Relaxed structures: P4/mmm FePt(001) on P-4m2 CdZnTe2(001) [zincblende (100)]

5 cells of FePt(001) on 2 of CdZnTe2(001), with [2-10] along [110]; the film is strained by +2.8% and +2.8% in the plane and −3.0% along its normal. The learned potential PET-MAD placed the film on the substrate, for up to three pairs of terminations. DFT then relaxed up to 6 Å on each side of the interface, with the rest of the substrate held and the rest of the film rigid, and the same atoms of each slab alone.

The interface (8 Cd, 20 Fe, 20 Pt, 16 Te and 8 Zn atoms), relaxed in r2SCAN+rVV10:
72
Lattice="4.4305 4.4305 0 -4.4305 4.4305 0 0 0 50.4" pbc="T T F"
Zn 2.218 2.222 6.764
Te -2.206 4.206 6.765
Te 2.222 4.668 6.769
Cd -4.42 4.427 8.547
Cd 0.008 4.429 8.55
Te 0.008 2.212 10.291
Te -0.007 6.645 10.292
Zn -2.215 2.215 11.741
Zn 2.215 2.215 11.741
Te -2.215 4.431 13.204
Te 2.215 4.431 13.204
Cd 0 0 14.932
Cd 0 4.431 14.932
Te 0 2.215 16.659
Te 0 6.646 16.659
Zn -2.215 2.215 18.122
Zn 2.215 2.215 18.122
Te -2.215 4.431 19.585
Te 2.215 4.431 19.585
Cd 0 0 21.312
Cd 0 4.431 21.312
Te 0 2.215 23.04
Te 0 6.646 23.04
Zn -2.215 2.215 24.503
Zn 2.215 2.215 24.503
Te 1.863 4.427 25.886
Te -2.168 4.434 26.026
Cd 4.173 4.466 27.341
Te 0.533 2.505 28.84
Cd -1.685 4.664 28.822
Te 1.373 6.256 29.107
Zn -1.112 7.403 29.584
Fe 1.607 1.734 31.05
Fe -1.137 2.848 30.989
Fe -3.555 3.727 31.042
Fe 2.347 4.709 31.085
Fe -0.24 5.336 31.073
Pt -1.064 7.238 32.703
Pt -0.202 1.015 32.75
Pt 0.702 3.641 32.798
Pt -1.94 4.547 32.9
Pt 1.575 6.346 32.881
Fe 1.594 1.909 34.617
Fe -1.048 2.75 34.637
Fe 2.479 4.517 34.612
Fe -0.179 5.466 34.628
Fe 0.649 8.118 34.628
Pt -0.189 1.005 36.429
Pt 0.697 3.663 36.429
Pt -1.961 4.55 36.429
Pt 1.583 6.322 36.429
Pt -1.075 7.208 36.429
Fe 1.583 1.891 38.227
Fe -1.075 2.777 38.227
Fe 2.469 4.55 38.227
Fe -0.189 5.436 38.227
Fe 0.697 8.094 38.227
Pt -0.189 1.005 40.026
Pt 0.697 3.663 40.026
Pt -1.961 4.55 40.026
Pt 1.583 6.322 40.026
Pt -1.075 7.208 40.026
Fe 1.583 1.891 41.825
Fe -1.075 2.777 41.825
Fe 2.469 4.55 41.825
Fe -0.189 5.436 41.825
Fe 0.697 8.094 41.825
Pt -0.189 1.005 43.623
Pt 0.697 3.663 43.623
Pt -1.961 4.55 43.623
Pt 1.583 6.322 43.623
Pt -1.075 7.208 43.623

The strained slab of P4/mmm FePt(001) alone (20 Fe and 20 Pt atoms), relaxed in r2SCAN+rVV10:
40
Lattice="4.4305 4.4305 0 -4.4305 4.4305 0 0 0 25.6" pbc="T T F"
Fe -0.456 2.499 6.538
Fe 0.195 4.896 6.543
Fe -2.247 5.965 6.546
Fe -2.869 3.431 6.561
Fe 2.843 4.081 6.564
Pt 0.361 0.626 8.194
Pt 2.14 5.939 8.196
Pt -0.472 6.844 8.191
Pt 1.253 3.282 8.347
Pt -1.386 4.185 8.457
Fe -0.529 2.318 10.102
Fe -3.227 3.263 10.096
Fe 3.066 4.182 10.082
Fe 0.425 5.125 10.114
Fe -2.301 5.979 10.107
Pt 0.371 0.628 11.901
Pt 1.257 3.287 11.901
Pt -1.401 4.173 11.901
Pt 2.144 5.945 11.901
Pt -0.515 6.831 11.901
Fe -0.515 2.401 13.699
Fe -3.173 3.287 13.699
Fe 3.03 4.173 13.699
Fe 0.371 5.059 13.699
Fe -2.287 5.945 13.699
Pt 0.371 0.628 15.498
Pt 1.257 3.287 15.498
Pt -1.401 4.173 15.498
Pt 2.144 5.945 15.498
Pt -0.515 6.831 15.498
Fe -0.515 2.401 17.296
Fe -3.173 3.287 17.296
Fe 3.03 4.173 17.296
Fe 0.371 5.059 17.296
Fe -2.287 5.945 17.296
Pt 0.371 0.628 19.095
Pt 1.257 3.287 19.095
Pt -1.401 4.173 19.095
Pt 2.144 5.945 19.095
Pt -0.515 6.831 19.095

The interface (8 Cd, 20 Fe, 20 Pt, 16 Te and 8 Zn atoms), relaxed in r2SCAN+rVV10:
72
Lattice="4.4305 4.4305 0 -4.4305 4.4305 0 0 0 51.2" pbc="T T F"
Zn 2.218 2.222 6.736
Te -2.206 4.206 6.737
Te 2.222 4.668 6.741
Cd -4.42 4.427 8.519
Cd 0.008 4.429 8.522
Te 0.008 2.212 10.263
Te -0.007 6.645 10.264
Zn -2.215 2.215 11.713
Zn 2.215 2.215 11.713
Te -2.215 4.431 13.176
Te 2.215 4.431 13.176
Cd 0 0 14.903
Cd 0 4.431 14.903
Te 0 2.215 16.631
Te 0 6.646 16.631
Zn -2.215 2.215 18.094
Zn 2.215 2.215 18.094
Te -2.215 4.431 19.556
Te 2.215 4.431 19.556
Cd 0 0 21.284
Cd 0 4.431 21.284
Te 0 2.215 23.011
Te 0 6.646 23.011
Zn -2.215 2.215 24.474
Zn 2.215 2.215 24.474
Te -2.222 4.417 25.938
Te 2.263 4.44 25.932
Cd 0.044 4.387 27.616
Cd -4.399 4.443 27.721
Te -0.499 6.583 29.282
Te 0.129 2.252 29.462
Zn 1.942 6.705 30.215
Pt 1.847 2.284 31.864
Pt -0.796 3.198 31.886
Pt -3.478 4.075 31.904
Pt 2.76 4.919 31.916
Pt 0.069 5.83 31.854
Fe 0.09 1.43 33.605
Fe 0.985 4.097 33.584
Fe -1.701 4.925 33.58
Fe 1.845 6.718 33.588
Fe -0.819 7.558 33.599
Pt 1.85 2.286 35.409
Pt -0.805 3.175 35.402
Pt -3.469 4.058 35.407
Pt 2.743 4.945 35.409
Pt 0.078 5.828 35.414
Fe 0.078 1.4 37.198
Fe 0.965 4.058 37.198
Fe -1.694 4.944 37.198
Fe 1.851 6.716 37.198
Fe -0.808 7.602 37.198
Pt 1.851 2.286 38.996
Pt -0.808 3.172 38.996
Pt -3.466 4.058 38.996
Pt 2.737 4.944 38.996
Pt 0.079 5.83 38.996
Fe 0.078 1.4 40.795
Fe 0.965 4.058 40.795
Fe -1.694 4.944 40.795
Fe 1.851 6.716 40.795
Fe -0.808 7.602 40.795
Pt 1.851 2.286 42.593
Pt -0.808 3.172 42.593
Pt -3.466 4.058 42.593
Pt 2.737 4.944 42.593
Pt 0.079 5.83 42.593
Fe 0.078 1.4 44.392
Fe 0.965 4.058 44.392
Fe -1.694 4.944 44.392
Fe 1.851 6.716 44.392
Fe -0.808 7.602 44.392

The strained slab of P4/mmm FePt(001) alone (20 Fe and 20 Pt atoms), relaxed in r2SCAN+rVV10:
40
Lattice="4.4305 4.4305 0 -4.4305 4.4305 0 0 0 25.6" pbc="T T F"
Pt 1.803 2.26 6.587
Pt -0.855 3.147 6.587
Pt -3.514 4.033 6.587
Pt 2.689 4.919 6.587
Pt 0.031 5.805 6.587
Fe 0.031 1.374 8.267
Fe 0.917 4.033 8.267
Fe -1.741 4.919 8.267
Fe 1.803 6.691 8.267
Fe -0.855 7.577 8.267
Pt 1.804 2.26 10.117
Pt -0.855 3.146 10.117
Pt -3.513 4.032 10.117
Pt 2.69 4.918 10.117
Pt 0.031 5.805 10.117
Fe 0.031 1.374 11.901
Fe 0.917 4.032 11.901
Fe -1.741 4.918 11.901
Fe 1.804 6.691 11.901
Fe -0.855 7.577 11.901
Pt 1.804 2.26 13.699
Pt -0.855 3.146 13.699
Pt -3.513 4.032 13.699
Pt 2.69 4.918 13.699
Pt 0.031 5.805 13.699
Fe 0.031 1.374 15.498
Fe 0.917 4.032 15.498
Fe -1.741 4.918 15.498
Fe 1.804 6.691 15.498
Fe -0.855 7.577 15.498
Pt 1.804 2.26 17.296
Pt -0.855 3.146 17.296
Pt -3.513 4.032 17.296
Pt 2.69 4.918 17.296
Pt 0.031 5.805 17.296
Fe 0.031 1.374 19.095
Fe 0.917 4.032 19.095
Fe -1.741 4.918 19.095
Fe 1.804 6.691 19.095
Fe -0.855 7.577 19.095
